Relaxed structures: Si0.6875Ge0.3125/Si0.3125Ge0.6875 on Si(001)

Each layer is strained to the substrate's lattice, and an alloy is one quasirandom cell.

A superlattice of the two layers (Ge50Si46), relaxed in r2SCAN:
96
Lattice="7.682 0 0 0 7.682 0 0 0 33.6519" pbc="T T T"
Si 0.005 0.008 0.709
Ge 3.835 0.021 0.694
Si 0.036 3.833 0.697
Si 3.801 3.82 0.657
Ge 5.751 3.828 2.03
Si 5.788 0.011 2.056
Si 1.928 3.854 2.069
Si 1.893 7.667 2.079
Si 1.898 5.763 3.437
Ge 1.92 1.917 3.472
Ge 5.762 1.894 3.49
Ge 5.785 5.785 3.451
Si 0.027 5.745 4.844
Ge 3.812 5.802 4.849
Si 0.004 1.936 4.877
Si 3.837 1.884 4.877
Si 0.005 3.847 6.21
Ge 3.839 3.822 6.233
Si 3.835 0.02 6.283
Ge 0.006 7.676 6.258
Ge 5.797 3.843 7.645
Si 1.94 0.003 7.654
Si 5.742 0 7.65
Ge 1.887 3.84 7.651
Si 1.915 1.895 9.025
Si 5.767 1.899 9.029
Si 1.918 5.788 9.021
Si 5.764 5.784 9.025
Si 0.006 1.904 10.381
Si 3.835 1.937 10.371
Si 3.838 5.745 10.365
Si 0.002 5.78 10.378
Si 0.025 3.841 11.706
Si 3.814 3.846 11.733
Si 0.004 0.002 11.754
Ge 3.838 7.678 11.765
Si 5.796 0.003 13.121
Ge 5.773 3.837 13.092
Si 1.906 3.862 13.101
Si 1.887 7.662 13.139
Ge 1.908 1.929 14.507
Ge 5.776 1.896 14.542
Si 1.878 5.754 14.489
Ge 5.807 5.785 14.524
Si 0.012 1.919 15.947
Si 3.832 1.917 15.897
Si 0.037 5.762 15.941
Ge 3.805 5.767 15.874
Si 0.037 0.004 17.302
Ge 3.802 0.026 17.315
Si 0.007 3.837 17.286
Ge 3.838 3.818 17.296
Si 1.894 0.014 18.718
Ge 5.788 0.005 18.698
Ge 1.891 3.827 18.72
Ge 5.795 3.836 18.712
Ge 1.911 5.791 20.118
Ge 5.771 5.767 20.149
Ge 1.928 1.891 20.167
Ge 5.754 1.915 20.174
Ge 0.001 1.891 21.627
Si 3.839 1.915 21.572
Ge 0.011 5.793 21.598
Ge 3.83 5.764 21.572
Ge 3.836 0.027 23.001
Ge 3.831 3.811 22.998
Ge 0.008 3.854 23.025
Si 0.005 7.671 23.029
Ge 5.786 7.656 24.429
Ge 1.895 0.002 24.455
Ge 1.921 3.838 24.482
Ge 5.758 3.865 24.457
Si 1.886 1.913 25.867
Ge 5.801 1.91 25.871
Si 1.938 5.768 25.863
Si 5.744 5.772 25.866
Ge 3.813 1.909 27.238
Si 3.839 5.774 27.216
Si 0.03 1.913 27.285
Ge 0.002 5.767 27.264
Si 0.005 3.816 28.638
Ge 3.838 3.873 28.631
Si 0.025 0.023 28.67
Ge 3.813 7.649 28.668
Ge 5.785 0.007 30.072
Ge 1.894 3.844 30.06
Ge 5.79 3.833 30.055
Si 1.896 7.679 30.063
Ge 1.942 1.893 31.487
Ge 5.738 1.927 31.535
Ge 1.898 5.789 31.481
Ge 5.783 5.754 31.505
Si 3.822 1.935 32.931
Ge 3.832 5.744 32.915
Ge 0.017 1.917 32.951
Ge 0.007 5.764 32.975
